Relaxed structures: SrFI on phosphorene

In the stack, the two sheets are strained by up to about 3% to share a cell.

The stack (F10I10P24Sr10), relaxed in r2SCAN+rVV10:
54
Lattice="9.2911 0 0 0 9.631 0 0 0 25.7693" pbc="T T F"
P 2.75 1.604 7.007
P 7.395 1.601 6.994
P 4.219 3.214 6.99
P 8.866 3.211 7.003
P 2.74 4.816 7.004
P 7.389 4.815 7.009
P 4.222 6.417 6.995
P 8.866 6.418 6.999
P 2.748 8.027 6.989
P 7.392 8.027 6.999
P 4.225 9.63 7.01
P 8.873 9.63 7.005
P 5.069 0 9.093
P 1.899 1.605 9.091
P 6.544 1.608 9.073
P 0.422 3.208 9.087
P 5.067 3.21 9.065
P 1.901 4.815 9.09
P 6.545 4.814 9.09
P 0.423 6.424 9.079
P 5.064 6.42 9.078
P 1.904 8.022 9.066
P 6.547 8.025 9.082
P 0.423 9.627 9.088
I 7.748 1.13 12.777
I 4.021 3.058 12.782
I 0.307 4.982 12.781
I 5.887 6.911 12.791
I 2.169 8.844 12.785
Sr 4.956 0.173 14.427
Sr 1.239 2.095 14.428
Sr 6.814 4.019 14.428
Sr 3.097 5.947 14.428
Sr 8.672 7.877 14.429
F 0.309 0.171 15.766
F 3.098 1.134 15.775
F 5.886 2.098 15.765
F 8.674 3.061 15.774
F 2.165 4.025 15.764
F 4.954 4.987 15.775
F 7.743 5.95 15.763
F 1.241 6.913 15.775
F 4.029 7.877 15.762
F 6.812 8.839 15.774
Sr 7.743 1.133 17.111
Sr 4.026 3.059 17.11
Sr 0.31 4.986 17.112
Sr 5.885 6.912 17.112
Sr 2.169 8.838 17.111
I 4.955 0.17 18.76
I 1.239 2.096 18.76
I 6.814 4.022 18.76
I 3.097 5.949 18.76
I 8.672 7.875 18.76
